Relaxed structures from a DFT study of Ga on Hf's site near the interface of amorphous HfO2 on amorphous InGaZn4O7

They can include metastable forms and reference structures, such as a clean host or a free molecule. Learned potentials proposed many of the starting structures, and made any amorphous part.

A periodic cell (Ga12Hf39In11O157Zn44, charge -1), relaxed in HSE06:
263
Lattice="11 0 0 0 11 0 0 0 26.5684" pbc="T T T"
O 4.391 8.627 0.128
O 10.957 7.113 0.54
O 2.954 6.492 0.657
In 1.473 2.508 0.848
O 6.779 8.955 0.902
O 9.72 9.49 0.877
Zn 0.161 10.782 1.049
Zn 7.353 7.087 1.1
O 6.174 5.533 1.319
Zn 5.915 1.782 1.416
Zn 2.87 8.37 1.444
O 1.309 4.472 1.453
O 1.871 9.966 1.475
O 5.173 10.971 1.503
In 7.989 10.487 1.576
O 10.87 1.578 2.02
Zn 4.426 6.017 1.965
Zn 3.331 0.065 2.15
Zn 10.156 7.903 2.176
O 7.824 1.411 2.291
O 2.633 1.862 2.468
Zn 5.549 9.135 2.49
O 5.4 3.214 2.582
O 8.892 4.096 2.698
Zn 6.914 4.353 2.71
Ga 9.305 2.338 2.778
O 8.429 7.217 2.778
O 4.245 7.799 2.871
Zn 1.484 5.157 3.204
O 3.466 5.41 3.61
O 0.116 6.474 3.644
O 7.055 9.934 3.568
Zn 0.994 1.829 3.714
In 3.748 3.197 3.74
O 10.269 9.147 3.907
O 3.988 10.561 3.996
In 9.032 5.69 4.129
Zn 5.784 0.204 4.391
O 1.736 3.518 4.422
O 9.967 1.845 4.507
Zn 8.228 8.692 4.492
O 7.084 4.848 4.633
Ga 3.642 7.039 4.589
O 2.194 8.323 4.581
Ga 0.404 7.918 4.753
Zn 10.155 10.909 4.754
O 5.026 2.052 5.035
O 1.276 0.272 5.072
Ga 2.747 10.009 5.161
Zn 6.385 3.328 5.514
O 8.264 7.16 5.671
O 5.057 7.358 5.707
Zn 1.037 4.672 5.905
O 10.033 4.931 5.85
Zn 9.57 3.032 6.108
Zn 6.518 6.107 6.103
O 8.884 10.326 6.098
O 2.38 6.058 6.28
O 6.019 10.819 6.371
O 0.06 7.863 6.54
Ga 1.187 1.326 6.627
O 7.778 2.373 6.729
Zn 4.695 1.284 6.778
Zn 5.367 8.953 6.776
Ga 7.699 0.458 6.941
O 0.487 2.981 6.895
O 5.34 4.468 6.899
O 3.326 9.461 6.858
O 2.858 1.076 7.333
In 9.443 6.539 7.331
Zn 10.251 9.516 7.381
Zn 3.696 5.271 7.503
Zn 1.996 7.631 7.521
O 0.011 0.337 7.634
O 7.595 5.506 7.995
O 6.343 8.322 8.387
Ga 2.669 10.429 8.435
O 5.222 1.987 8.525
In 6.541 3.642 8.457
O 7.676 0.235 8.746
Zn 0.622 3.837 8.707
O 10.609 5.484 8.725
O 9.398 8.341 8.737
O 1.362 9.116 8.664
O 2.592 4.12 8.895
O 3.482 6.893 8.883
Zn 3.302 2.324 9.229
Ga 0.193 0.89 9.393
Zn 4.638 8.362 9.508
In 6.738 6.443 9.637
O 4.147 10.234 9.594
Zn 5.686 0.495 9.679
O 2.004 0.759 9.719
O 10.609 2.554 9.761
In 7.749 9.331 9.798
O 5.34 4.875 10.03
In 10.995 8.889 10.284
O 10.07 10.809 10.308
Zn 8.254 1.341 10.402
O 7.334 3.097 10.423
In 3.292 5.474 10.447
Ga 10.274 5.836 10.473
O 8.427 6.061 10.901
O 6.074 7.971 10.886
O 0.559 7.019 10.972
O 4.025 2.077 11.062
O 6.922 10.956 11.096
Zn 5.53 3.316 11.388
O 8.959 8.81 11.493
In 3.089 0.035 11.577
Zn 10.821 2.55 11.734
Zn 8.428 4.208 11.652
O 10.431 4.478 11.745
O 1.576 9.596 11.663
O 2.283 4.601 12.077
O 3.764 6.828 12.114
Zn 2.091 7.839 12.07
Zn 9.449 10.599 12.183
O 9.094 1.598 12.266
O 1.191 1.451 12.467
Zn 2.693 2.688 12.495
Zn 8.286 7.339 12.547
O 4.616 9.752 12.508
Ga 5.149 7.984 12.581
Zn 6.264 10.808 12.915
Zn 0.602 5.366 13.112
O 5.143 4.025 13.184
O 3.776 0.96 13.491
O 6.514 7.045 13.461
O 8.192 4.1 13.588
Zn 3.496 5.155 13.599
O 1.379 7.153 13.72
O 6.504 1.635 13.76
Ga 8.241 2.259 13.811
Zn 0.871 0.218 13.93
O 9.568 6.644 13.89
O 10.195 10.031 13.856
Zn 6.496 5.075 14.049
Zn 10.744 8.17 14.232
O 7.117 9.621 14.278
O 2.9 3.248 14.429
Zn 4.032 10.325 14.605
Hf 4.778 2.283 14.685
O 0.066 4.234 14.739
O 4.489 8.328 14.727
O 2.079 9.903 14.915
O 9.194 1.476 15.151
Hf 8.703 10.354 15.345
Ga 1.319 2.992 15.36
Hf 9.366 5.251 15.363
O 3.127 5.904 15.392
Hf 2.516 7.839 15.355
Hf 6.509 7.876 15.518
O 0.948 1.217 15.648
O 7.32 5.936 15.653
O 5.18 3.876 15.996
O 4.777 0.776 16.069
O 0.604 7.911 16.082
O 8.46 8.399 16.116
O 8.253 3.794 16.245
O 10.289 10.065 16.538
O 7.557 0.436 16.62
Hf 1.294 10.463 16.87
O 1.956 3.567 17.001
O 5.319 6.558 16.997
O 5.868 9.116 17.017
Hf 3.53 4.858 17.077
Hf 8.779 2.073 17.177
O 9.822 6.072 17.155
O 2.862 8.837 17.159
Hf 6.65 4.713 17.372
Hf 10.113 8.099 17.411
Hf 5.842 0.102 17.682
O 1.968 0.827 18.1
O 10.264 3.551 18.076
Hf 4.45 7.988 18.16
O 10.154 1.053 18.304
O 7.267 2.83 18.292
O 3.019 6.298 18.403
O 4.914 4.272 18.501
Hf 0.93 2.422 18.567
O 0.359 9.442 18.584
O 7.673 5.836 18.755
O 8.788 8.682 18.922
O 4.687 9.922 18.954
O 7.449 0.253 19.068
O 5.098 1.52 19.239
Hf 9.551 5.14 19.201
O 0.332 6.901 19.365
O 2.279 3.809 19.452
Hf 9.339 10.636 19.57
O 5.619 7.476 19.815
Hf 4.187 3.259 20.096
Hf 1.841 5.707 20.156
Hf 7.186 1.988 20.297
Hf 7.656 7.715 20.28
Hf 1.046 8.787 20.34
O 8.632 3.646 20.363
O 0.587 2.011 20.54
O 2.377 10.337 20.56
Hf 4.343 10.983 20.572
O 2.706 7.615 20.729
O 10.91 4.713 20.753
O 8.956 1.133 20.851
O 8.969 6.428 20.936
O 10.854 10.341 21.04
O 5.9 3.417 21.126
O 3.331 1.677 21.196
O 3.644 5.104 21.222
O 8.336 9.521 21.292
O 6.143 0.536 21.454
Hf 9.969 2.751 21.587
Hf 4.692 7.349 21.658
Hf 1.569 0.735 21.832
O 4.708 9.439 21.883
O 10.956 7.99 22.055
O 6.702 7.981 22.15
O 1.405 5.927 22.331
Hf 10.214 5.913 22.475
O 7.888 2.547 22.682
O 5.776 5.886 22.673
Hf 6.586 10.037 22.707
Hf 9.884 9.857 22.845
O 10.839 1.17 22.947
O 1.773 3.284 22.984
Hf 6.558 4.064 22.977
O 1.605 9.751 23.002
O 10.318 3.951 23.205
Hf 2.993 4.708 23.156
O 8.291 5.486 23.444
O 3.585 7.257 23.368
Hf 1.563 7.731 23.416
O 4.64 3.49 23.641
O 8.282 10.876 23.56
O 2.351 1.005 23.784
O 8.849 8.253 23.772
Hf 7.109 7.078 24.089
O 5.736 0.597 24.24
Hf 0.557 2.483 24.48
O 10.993 6.742 24.463
O 6.064 8.892 24.497
Hf 7.771 1.497 24.656
O 10.771 9.682 24.743
Hf 4.061 1.886 24.85
Zn 9.147 4.133 24.893
O 2.492 5.661 24.883
O 7.188 3.571 24.972
Hf 1.833 10.441 24.995
O 9.551 2.103 25.108
O 2.161 8.421 25.243
O 5.604 6.13 25.269
Hf 3.911 7.169 25.474
O 2.405 2.897 25.604
Hf 9.864 8.093 25.632
O 3.667 0.024 25.74
O 10.996 4.114 25.734
O 8.203 6.999 25.901
O 0.819 0.885 26.051
Hf 5.566 10.185 26.057
O 7.298 0.377 26.314
Zn 5.909 4.398 26.259
O 5.115 2.596 26.37
Hf 1.102 5.643 26.396

A periodic cell (Ga12Hf39In11O157Zn44, charge -1), relaxed in HSE06:
263
Lattice="11 0 0 0 11 0 0 0 26.5684" pbc="T T T"
O 4.392 8.626 0.172
O 10.977 7.115 0.561
O 2.955 6.499 0.668
In 1.464 2.518 0.825
O 6.785 8.957 0.914
O 9.725 9.493 0.881
Zn 0.176 10.78 1.03
Zn 7.351 7.087 1.103
O 6.168 5.537 1.329
Zn 5.92 1.776 1.409
O 1.325 4.475 1.456
Zn 2.853 8.368 1.459
O 5.16 10.97 1.528
O 1.849 9.952 1.556
In 7.996 10.492 1.578
O 10.865 1.584 2.006
Zn 4.421 6.023 1.972
Zn 3.318 0.067 2.162
Zn 10.167 7.914 2.179
O 7.821 1.411 2.307
O 2.622 1.87 2.455
Zn 5.54 9.136 2.483
O 5.404 3.207 2.585
O 8.889 4.103 2.691
Zn 6.911 4.353 2.706
Ga 9.305 2.345 2.764
O 8.433 7.226 2.783
O 4.245 7.8 2.889
Zn 1.479 5.159 3.205
O 3.46 5.411 3.618
O 7.046 9.938 3.571
Zn 0.988 1.833 3.699
In 3.736 3.199 3.722
O 0.11 6.471 3.665
O 10.258 9.143 3.916
O 3.969 10.573 4.017
In 9.033 5.688 4.124
Zn 5.77 0.209 4.379
O 1.728 3.516 4.426
Zn 8.212 8.662 4.436
O 9.96 1.855 4.497
O 7.08 4.861 4.629
Ga 3.633 7.045 4.588
O 2.182 8.322 4.582
Zn 10.139 10.917 4.723
Ga 0.395 7.919 4.768
O 5.011 2.059 5.027
O 1.254 0.278 5.07
Ga 2.717 10.011 5.16
Zn 6.36 3.343 5.492
O 8.262 7.172 5.666
O 5.037 7.36 5.723
Zn 1.025 4.662 5.904
O 10.021 4.936 5.857
Zn 9.549 3.036 6.091
Zn 6.512 6.12 6.095
O 8.879 10.379 6.094
O 2.346 6.062 6.289
O 5.992 10.829 6.372
Ga 1.168 1.322 6.627
O 0.057 7.899 6.562
O 7.753 2.393 6.719
Zn 4.66 1.296 6.761
Zn 5.334 8.967 6.767
Ga 7.671 0.484 6.917
O 0.451 2.967 6.899
O 5.319 4.476 6.885
O 3.275 9.463 6.867
O 2.838 1.088 7.346
In 9.435 6.547 7.32
Zn 10.181 9.536 7.359
Zn 3.676 5.279 7.488
Zn 1.972 7.631 7.546
O 0.08 0.275 7.678
O 7.581 5.517 7.972
In 6.516 3.652 8.436
O 6.314 8.334 8.376
Ga 2.64 10.431 8.44
O 5.199 1.997 8.512
O 7.676 0.245 8.723
Zn 0.598 3.845 8.704
O 10.622 5.522 8.722
O 9.37 8.355 8.728
O 1.422 9.062 8.801
O 2.568 4.124 8.887
O 3.48 6.881 8.875
Zn 3.285 2.335 9.224
Ga 0.208 0.893 9.425
Zn 4.612 8.355 9.506
Zn 5.709 0.492 9.608
In 6.704 6.444 9.606
O 4.156 10.242 9.57
O 2.017 0.755 9.75
O 10.597 2.553 9.751
In 7.7 9.33 9.783
O 5.317 4.878 10.021
Zn 8.225 1.373 10.345
In 10.921 8.899 10.286
O 10.086 10.812 10.333
O 7.299 3.123 10.39
In 3.284 5.464 10.438
Ga 10.236 5.866 10.457
O 8.393 6.093 10.867
O 6.065 7.96 10.878
O 0.498 7.063 11.031
O 3.978 2.115 11.076
O 6.902 10.965 11.066
Zn 5.507 3.318 11.391
In 3.22 0.056 11.523
O 8.898 8.832 11.47
Zn 8.376 4.25 11.628
Zn 10.751 2.572 11.743
O 10.388 4.503 11.712
O 1.579 9.723 11.825
Zn 2.086 7.908 12.031
O 2.252 4.614 12.07
O 3.724 6.874 12.061
O 9.014 1.619 12.178
Zn 9.332 10.632 12.176
Zn 2.6 2.669 12.532
Zn 8.207 7.366 12.523
O 4.641 9.758 12.456
O 1.076 1.506 12.555
Ga 5.13 7.989 12.567
Zn 6.256 10.812 12.903
Zn 0.584 5.458 13.022
O 5.07 4.037 13.173
O 3.736 0.948 13.486
O 8.119 4.113 13.547
O 6.451 7.034 13.488
Zn 0.976 10.836 13.504
Zn 3.448 5.14 13.58
O 6.422 1.666 13.673
Ga 8.16 2.27 13.728
O 1.384 7.248 13.696
O 9.503 6.692 13.83
O 10.18 9.97 13.788
Zn 6.424 5.034 14.133
Zn 10.709 8.142 14.25
O 7.106 9.63 14.264
O 2.806 3.201 14.475
Hf 4.73 2.307 14.669
O 0.091 4.503 14.693
O 4.444 8.417 14.705
Zn 4.029 10.394 14.691
O 9.154 1.36 14.927
O 2.024 10.057 14.998
Hf 9.327 5.342 15.346
O 3.115 5.925 15.337
Hf 2.531 7.838 15.314
Hf 8.719 10.325 15.305
Ga 1.246 3.309 15.478
Hf 6.489 7.863 15.529
O 7.304 5.91 15.698
O 5.273 3.91 15.936
O 4.865 0.812 16.041
O 0.625 7.941 16.091
O 8.473 8.36 16.085
O 8.407 3.737 16.168
O 0.24 2.057 16.362
O 10.325 10.091 16.515
O 7.749 0.422 16.694
O 5.22 6.678 16.885
Hf 9.173 2.029 16.973
O 5.931 9.158 17.005
Hf 1.33 10.274 16.993
O 2.112 3.765 17.053
Hf 3.69 5.008 17.091
O 9.84 6.093 17.147
O 2.871 8.811 17.151
Hf 6.801 4.48 17.403
Hf 10.078 8.091 17.397
Hf 5.963 0.143 17.679
O 2.038 0.799 17.938
O 7.444 2.712 18.231
O 10.305 3.608 18.24
Hf 4.497 8.043 18.175
O 10.163 1.006 18.44
Hf 0.98 2.429 18.43
O 5.01 4.24 18.479
O 3.117 6.341 18.493
O 0.394 9.336 18.598
O 7.689 5.716 18.711
O 8.809 8.647 18.937
O 4.697 9.982 18.893
O 7.395 0.143 19.17
O 5.155 1.551 19.226
Hf 9.577 5.16 19.258
O 0.351 6.839 19.427
O 2.299 3.786 19.504
Hf 9.31 10.633 19.611
O 5.659 7.506 19.826
Hf 4.213 3.255 20.094
Hf 1.857 5.666 20.206
Hf 7.217 1.994 20.261
O 8.618 3.657 20.436
Hf 7.675 7.761 20.354
Hf 1.051 8.75 20.399
O 0.615 1.987 20.496
O 2.387 10.328 20.517
Hf 4.374 10.985 20.551
O 10.908 4.701 20.833
O 2.69 7.599 20.832
O 8.945 1.13 20.891
O 8.948 6.431 20.981
O 10.854 10.312 21.05
O 5.927 3.401 21.133
O 3.36 1.666 21.164
O 3.688 5.106 21.25
O 8.349 9.508 21.33
O 6.137 0.553 21.478
Hf 10.019 2.738 21.559
Hf 4.708 7.327 21.674
Hf 1.58 0.735 21.781
O 4.71 9.438 21.862
O 10.959 7.952 22.087
O 6.694 8.004 22.2
O 1.43 5.888 22.369
Hf 10.22 5.885 22.511
O 5.825 5.879 22.678
O 7.897 2.519 22.755
Hf 6.549 10.072 22.75
O 10.866 1.151 22.941
Hf 9.894 9.845 22.867
O 1.803 3.264 22.97
Hf 6.594 4.042 22.986
O 1.61 9.716 22.973
O 10.337 3.907 23.231
Hf 3.024 4.685 23.179
O 3.63 7.248 23.39
Hf 1.6 7.703 23.413
O 8.32 5.469 23.484
O 4.674 3.472 23.65
O 8.287 10.848 23.595
O 2.387 0.982 23.749
O 8.872 8.231 23.793
Hf 7.121 7.07 24.105
O 5.742 0.563 24.25
Hf 0.571 2.475 24.461
O 0.027 6.723 24.497
O 6.042 8.87 24.536
Hf 7.8 1.497 24.669
Hf 4.069 1.869 24.846
O 10.79 9.677 24.756
Zn 9.166 4.109 24.922
O 2.527 5.657 24.899
O 7.208 3.565 25.012
Hf 1.845 10.434 24.954
O 9.579 2.073 25.138
O 2.191 8.423 25.235
O 5.62 6.122 25.284
Hf 3.938 7.178 25.491
O 2.417 2.889 25.58
Hf 9.883 8.084 25.644
O 3.665 0.013 25.747
O 0.022 4.094 25.753
O 8.218 7 25.923
O 0.851 0.87 26.044
Hf 5.563 10.181 26.078
O 7.278 0.389 26.341
Zn 5.912 4.388 26.267
O 5.109 2.587 26.373
Hf 1.117 5.648 26.392

A periodic cell (Ga12Hf39In11O157Zn44, net moment 1 μB), relaxed in HSE06:
263
Lattice="11 0 0 0 11 0 0 0 26.5684" pbc="T T T"
O 4.384 8.623 0.107
O 10.943 7.117 0.528
O 2.939 6.492 0.639
In 1.468 2.508 0.835
O 6.775 8.974 0.889
O 9.718 9.5 0.856
Zn 0.171 10.784 1.036
Zn 7.338 7.104 1.09
O 6.163 5.546 1.312
Zn 5.895 1.793 1.404
Zn 2.854 8.385 1.402
O 1.289 4.473 1.453
O 1.851 9.966 1.543
In 7.988 10.514 1.54
O 5.146 10.981 1.496
Zn 4.408 6.028 1.942
O 10.867 1.584 2.011
Zn 3.316 0.074 2.178
Zn 10.168 7.917 2.168
O 7.82 1.429 2.272
O 2.619 1.879 2.472
Zn 5.544 9.17 2.468
O 5.394 3.222 2.586
O 8.886 4.115 2.691
Zn 6.906 4.368 2.702
Ga 9.302 2.356 2.756
O 8.429 7.234 2.773
O 4.246 7.825 2.837
Zn 1.471 5.167 3.208
O 3.453 5.442 3.609
O 7.05 9.956 3.561
Zn 0.985 1.849 3.721
In 3.735 3.219 3.735
O 0.109 6.494 3.659
O 10.264 9.155 3.915
O 3.98 10.58 4.024
In 9.038 5.694 4.125
Zn 5.781 0.217 4.401
O 1.728 3.534 4.441
Zn 8.206 8.646 4.394
O 9.961 1.872 4.494
Ga 3.669 7.096 4.534
O 7.08 4.875 4.626
O 2.197 8.335 4.609
Zn 10.136 10.93 4.71
Ga 0.403 7.933 4.776
O 5.008 2.078 5.046
O 1.268 0.299 5.112
Ga 2.731 10.028 5.183
Zn 6.357 3.367 5.506
O 8.275 7.181 5.667
O 5.054 7.395 5.69
Zn 1.03 4.658 5.942
O 10.03 4.944 5.863
Zn 9.558 3.047 6.097
Zn 6.519 6.142 6.091
O 8.906 10.432 6.114
O 2.323 6.045 6.358
O 6.012 10.857 6.391
O 0.06 7.922 6.574
Ga 1.174 1.329 6.676
O 7.763 2.42 6.748
Zn 4.662 1.313 6.78
Zn 5.357 8.985 6.766
Ga 7.687 0.511 6.947
O 5.355 4.51 6.909
O 3.315 9.513 6.886
O 0.441 2.968 6.955
In 9.46 6.546 7.327
O 2.846 1.125 7.418
Zn 10.174 9.561 7.353
Zn 3.693 5.277 7.512
Zn 1.967 7.606 7.583
O 0.117 0.276 7.755
O 7.629 5.518 7.999
In 6.571 3.655 8.442
O 6.343 8.332 8.366
O 5.235 2.016 8.527
Ga 2.676 10.439 8.474
O 9.382 8.381 8.738
O 7.712 0.252 8.755
Zn 0.635 3.86 8.763
O 10.645 5.533 8.762
O 1.479 9.058 8.841
O 2.604 4.129 8.934
O 3.505 6.871 8.888
Zn 3.317 2.342 9.248
Ga 0.266 0.901 9.492
Zn 4.641 8.333 9.478
Zn 5.779 0.504 9.586
In 6.754 6.434 9.632
O 4.22 10.238 9.585
O 2.07 0.739 9.843
In 7.701 9.322 9.805
O 10.757 2.567 9.929
O 5.362 4.879 10.049
In 10.915 8.905 10.251
Zn 8.274 1.353 10.444
O 7.368 3.109 10.417
O 10.132 10.836 10.409
In 3.314 5.481 10.477
Ga 10.287 5.883 10.506
O 8.433 6.082 10.911
O 6.089 7.967 10.865
O 0.528 7.119 11.043
O 4.027 2.113 11.094
O 6.931 10.971 11.095
Zn 5.561 3.331 11.385
O 8.925 8.819 11.491
In 3.376 10.994 11.523
Zn 8.441 4.229 11.659
O 10.441 4.538 11.771
Zn 10.808 2.606 11.918
O 1.641 9.818 11.924
O 2.311 4.594 12.117
O 3.714 6.926 12.054
Zn 2.051 7.948 12.113
Zn 9.365 10.582 12.234
O 9.088 1.583 12.304
Zn 2.707 2.637 12.533
O 4.731 9.742 12.539
Zn 8.287 7.343 12.568
Ga 5.169 7.96 12.557
Zn 6.349 10.804 12.944
Zn 0.628 5.389 13.136
O 1.001 1.828 13.22
O 5.17 4.022 13.184
O 3.769 0.941 13.472
O 6.504 7.03 13.464
O 8.21 4.084 13.59
Zn 3.505 5.086 13.646
Zn 1.022 10.882 13.552
O 6.538 1.623 13.785
O 1.374 7.184 13.755
Ga 8.273 2.252 13.871
O 9.553 6.629 13.908
O 10.202 9.991 13.87
Zn 6.511 5.064 14.055
Zn 10.707 8.129 14.311
O 7.167 9.592 14.269
O 2.97 3.224 14.468
Hf 4.812 2.278 14.7
O 0.053 4.227 14.702
O 4.472 8.339 14.732
Zn 4.052 10.337 14.655
O 2.07 9.95 14.949
Ga 1.266 2.86 15.135
O 9.257 1.462 15.193
Hf 9.357 5.197 15.35
O 3.145 5.888 15.399
Hf 2.562 7.804 15.359
Hf 8.715 10.351 15.362
Hf 6.522 7.857 15.533
O 7.326 5.914 15.647
O 5.182 3.85 16.005
O 4.767 0.752 16.054
O 0.636 8.016 16.137
O 8.459 8.371 16.125
O 0.892 1.309 16.203
O 8.224 3.748 16.235
O 7.515 0.454 16.572
O 10.239 10.041 16.596
O 1.873 3.57 16.848
Hf 1.251 10.28 16.863
O 5.363 6.582 16.988
O 5.872 9.122 17.005
Hf 3.461 4.776 17.082
O 9.841 6.046 17.123
Hf 8.729 2.048 17.233
O 2.886 8.812 17.152
Hf 6.637 4.722 17.377
Hf 10.085 8.049 17.452
Hf 5.835 0.099 17.681
O 2.087 0.756 17.985
O 10.232 3.543 18.071
Hf 4.468 7.965 18.16
O 10.15 1.044 18.318
O 7.263 2.891 18.342
O 2.999 6.288 18.348
Hf 0.904 2.411 18.352
O 4.901 4.284 18.481
O 0.364 9.406 18.607
O 7.69 5.868 18.746
O 8.77 8.692 18.92
O 7.488 0.335 19.022
O 4.721 9.899 18.961
O 5.077 1.508 19.206
Hf 9.555 5.143 19.198
O 2.295 3.811 19.266
O 0.289 6.881 19.328
Hf 9.339 10.645 19.576
O 5.617 7.451 19.814
Hf 4.171 3.25 20.062
Hf 1.84 5.688 20.09
Hf 7.651 7.699 20.275
O 0.654 1.999 20.415
Hf 7.204 2.021 20.351
O 8.654 3.666 20.395
Hf 1.054 8.778 20.362
O 2.374 10.353 20.485
Hf 4.352 10.985 20.557
O 10.95 4.695 20.712
O 2.718 7.596 20.664
O 8.986 1.156 20.859
O 8.976 6.423 20.931
O 10.86 10.345 21.032
O 5.874 3.446 21.097
O 3.341 1.678 21.181
O 3.574 5.038 21.184
O 8.33 9.53 21.278
O 6.152 0.52 21.421
Hf 10.085 2.757 21.498
Hf 4.679 7.381 21.655
Hf 1.575 0.742 21.784
O 4.692 9.449 21.883
O 10.939 7.996 22.049
O 6.697 7.991 22.139
O 1.384 5.944 22.308
Hf 10.203 5.901 22.469
O 5.736 5.902 22.644
O 7.758 2.509 22.66
Hf 6.576 10.04 22.705
Hf 9.861 9.857 22.82
O 10.85 1.192 22.89
O 1.723 3.28 22.938
O 1.646 9.734 22.95
Hf 6.517 4.077 22.97
Hf 2.947 4.703 23.128
O 10.283 3.941 23.157
O 3.554 7.263 23.348
O 8.264 5.49 23.432
Hf 1.53 7.727 23.427
O 4.603 3.499 23.627
O 8.269 10.876 23.552
O 2.348 1.014 23.748
O 8.827 8.264 23.764
Hf 7.096 7.083 24.082
O 5.71 0.593 24.221
Hf 0.53 2.479 24.459
O 10.955 6.732 24.454
O 6.044 8.893 24.485
Hf 7.739 1.513 24.619
O 10.785 9.666 24.693
Hf 4.044 1.892 24.837
Zn 9.127 4.135 24.868
O 2.454 5.675 24.859
Hf 1.832 10.448 24.944
O 7.171 3.582 24.962
O 9.534 2.099 25.06
O 5.588 6.128 25.25
O 2.148 8.432 25.242
Hf 3.895 7.167 25.451
O 2.377 2.905 25.579
Hf 9.848 8.102 25.62
O 3.645 0.029 25.729
O 10.972 4.116 25.706
O 8.187 7.012 25.893
O 0.811 0.875 26.025
Hf 5.545 10.193 26.042
O 7.265 0.397 26.294
Zn 5.898 4.406 26.253
O 5.09 2.609 26.361
Hf 1.08 5.637 26.388
